Relaxed structures: F-43m ZnS(110) on Pnma SrV2O6(101)

3 cells of ZnS(110) on 1 of SrV2O6(101), with [1-10] along [010]; the film is strained by −1.8% and −4.0% in the plane and +2.1% along its normal. The learned potential PET-MAD placed the film on the substrate, for up to three pairs of terminations. DFT then relaxed up to 6 Å on each side of the interface, with the rest of the substrate held and the rest of the film rigid, and the same atoms of each slab alone.

The interface (72 O, 30 S, 12 Sr, 24 V and 30 Zn atoms), relaxed in r2SCAN+rVV10:
168
Lattice="3.6458 0 0 0 15.8284 0 0 0 56" pbc="T T F"
O 2.736 6.302 7.059
O 2.735 8.999 7.502
O 2.734 1.391 7.753
Sr 2.729 3.742 7.789
V 2.733 7.486 8.183
O 2.735 14.71 8.721
O 0.908 4.739 8.783
O 0.91 7.485 8.786
Sr 0.91 10.283 8.904
O 2.735 12.021 8.872
V 2.732 1.047 9.38
V 2.734 13.46 9.747
O 0.91 0.642 9.775
O 2.736 2.61 9.988
V 0.918 5.833 10.033
O 2.734 6.326 9.966
O 2.734 8.997 10.267
O 0.911 13.567 10.317
O 2.733 -0.001 11.234
O 0.915 10.915 11.312
O 0.909 4.864 11.375
O 0.911 7.534 11.649
V 0.914 0.154 11.746
V 2.734 8.147 11.686
O 2.735 12.904 11.748
V 0.914 12.399 11.949
O 0.911 1.621 12.511
Sr 2.734 3.457 12.658
O 2.734 6.34 12.756
O 2.734 9.212 12.93
O 0.911 14.772 12.907
V 0.911 6.275 13.313
O 0.911 12.187 13.629
O 0.911 4.715 13.97
Sr 2.734 13.776 14.511
O 2.734 0.473 14.609
O 0.911 7.296 14.57
Sr 0.911 9.821 14.668
O 2.734 3.054 15.21
O 2.734 11.41 15.551
V 2.734 1.494 15.866
O 0.911 14.385 16.25
O 2.734 8.825 16.272
O 0.911 1.429 16.424
Sr 0.911 4.312 16.522
O 2.734 6.148 16.668
V 2.734 11.173 17.227
V 2.734 7.615 17.426
O 0.911 10.65 17.431
O 2.734 0.242 17.487
V 0.911 15.491 17.475
O 2.734 3.014 17.893
O 2.734 12.648 17.894
O 0.911 7.773 17.983
O 2.734 9.924 18.85
O 0.911 5.05 18.939
O 0.911 14.683 18.94
O 0.911 1.627 19.346
V 2.734 2.206 19.358
O 2.734 7.048 19.402
V 0.911 10.083 19.407
V 0.911 6.525 19.606
O 0.911 11.55 20.165
Sr 2.734 13.386 20.311
O 2.734 0.441 20.409
O 2.734 3.313 20.584
O 0.911 8.872 20.561
V 0.911 0.376 20.967
O 0.911 6.287 21.282
O 0.911 14.644 21.623
O 0.911 1.397 22.224
Sr 2.734 7.877 22.165
Sr 0.911 3.922 22.322
O 2.734 10.402 22.263
O 2.734 12.983 22.863
O 2.734 5.511 23.204
V 2.734 11.423 23.52
O 2.734 2.926 23.926
O 0.911 8.485 23.903
O 0.911 11.358 24.077
Sr 0.911 14.241 24.175
O 2.734 0.249 24.417
V 2.734 5.314 24.881
V 2.734 1.745 25.122
O 0.911 4.804 25.084
V 0.912 9.574 25.124
O 2.734 10.175 25.158
O 2.734 12.89 25.447
O 2.734 6.8 25.51
O 0.911 1.915 25.672
O 2.735 4.113 26.503
O 0.912 8.739 26.561
O 0.911 11.415 26.832
V 2.735 11.938 26.81
O 0.911 15.179 26.948
O 2.734 1.281 27.138
V 0.912 4.225 27.078
V 0.909 0.897 27.53
O 0.912 5.66 27.935
Sr 2.735 7.379 27.931
O 2.735 10.229 27.969
O 2.734 13.024 28.04
O 0.912 3.005 28.146
V 0.911 10.148 28.507
O 0.91 0.584 29.222
O 0.912 8.648 29.156
Sr 0.912 14.003 29.238
O 0.912 11.253 29.743
Zn 0.909 1.62 31.003
S 2.732 2.914 31.071
S 2.732 7.684 31.275
S 2.735 13.217 31.451
Zn 0.912 11.818 31.648
Zn 0.909 6.557 31.876
S 0.911 0.126 33.065
Zn 2.733 3.623 33.212
Zn 2.734 8.968 33.203
S 0.911 10.369 33.339
Zn 2.734 14.593 33.311
S 0.91 5.024 33.459
Zn 0.911 1.133 35.17
S 2.734 2.501 35.241
S 2.734 7.81 35.215
Zn 0.912 11.748 35.235
S 2.735 13.156 35.167
Zn 0.911 6.425 35.262
Zn 2.735 3.791 37.155
S 0.912 5.172 37.155
Zn 2.735 9.068 37.155
S 0.912 10.448 37.155
Zn 2.735 14.344 37.155
S 0.912 15.725 37.155
Zn 0.913 1.153 39.095
S 2.735 2.534 39.094
Zn 0.913 6.429 39.095
S 2.735 7.81 39.094
Zn 0.913 11.706 39.095
S 2.735 13.087 39.094
Zn 2.735 3.791 41.034
S 0.912 5.172 41.033
Zn 2.735 9.068 41.034
S 0.912 10.448 41.033
Zn 2.735 14.344 41.034
S 0.912 15.725 41.033
Zn 0.913 1.153 42.974
S 2.735 2.534 42.973
Zn 0.913 6.429 42.974
S 2.735 7.81 42.973
Zn 0.913 11.706 42.974
S 2.735 13.087 42.973
Zn 2.735 3.805 44.878
S 0.911 5.195 44.937
Zn 2.735 9.082 44.878
S 0.911 10.471 44.937
Zn 2.735 14.358 44.878
S 0.911 15.747 44.937
S 2.733 2.527 46.809
S 2.733 7.803 46.809
S 2.733 13.079 46.809
Zn 0.911 1.135 46.945
Zn 0.911 6.411 46.945
Zn 0.911 11.687 46.945
Zn 2.729 4.169 48.345
Zn 2.729 9.445 48.345
Zn 2.729 14.721 48.345
S 0.907 0.005 48.947
S 0.907 5.281 48.947
S 0.907 10.557 48.947

The strained slab of F-43m ZnS(110) alone (30 S and 30 Zn atoms), relaxed in r2SCAN+rVV10:
60
Lattice="3.6458 0 0 0 15.8284 0 0 0 32" pbc="T T F"
S 2.734 2.652 7.104
S 2.734 7.928 7.104
S 2.734 13.205 7.104
Zn 0.911 1.53 7.707
Zn 0.911 6.806 7.707
Zn 0.911 12.082 7.707
Zn 2.735 3.775 9.114
Zn 2.735 9.051 9.114
Zn 2.735 14.327 9.114
S 0.912 5.17 9.252
S 0.912 10.446 9.252
S 0.912 15.722 9.252
S 2.736 2.56 11.127
S 2.736 7.836 11.127
S 2.736 13.112 11.127
Zn 0.914 1.169 11.184
Zn 0.914 6.445 11.184
Zn 0.914 11.721 11.184
Zn 2.738 3.789 13.092
S 0.915 5.17 13.091
Zn 2.738 9.065 13.092
S 0.915 10.446 13.091
Zn 2.738 14.341 13.092
S 0.915 15.722 13.091
Zn 0.915 1.151 15.031
S 2.737 2.531 15.031
Zn 0.915 6.427 15.031
S 2.737 7.808 15.031
Zn 0.915 11.703 15.031
S 2.737 13.084 15.031
Zn 2.738 3.789 16.971
S 0.915 5.17 16.971
Zn 2.738 9.065 16.971
S 0.915 10.446 16.971
Zn 2.738 14.341 16.971
S 0.915 15.722 16.971
Zn 0.915 1.151 18.91
S 2.737 2.531 18.91
Zn 0.915 6.427 18.91
S 2.737 7.808 18.91
Zn 0.915 11.703 18.91
S 2.737 13.084 18.91
Zn 2.737 3.803 20.815
Zn 2.737 9.079 20.815
Zn 2.737 14.355 20.815
S 0.914 5.192 20.874
S 0.914 10.469 20.874
S 0.914 15.745 20.874
S 2.736 2.524 22.746
S 2.736 7.8 22.746
S 2.736 13.077 22.746
Zn 0.914 1.132 22.882
Zn 0.914 6.408 22.882
Zn 0.914 11.685 22.882
Zn 2.731 4.166 24.282
Zn 2.731 9.442 24.282
Zn 2.731 14.718 24.282
S 0.91 0.003 24.884
S 0.91 5.279 24.884
S 0.91 10.555 24.884
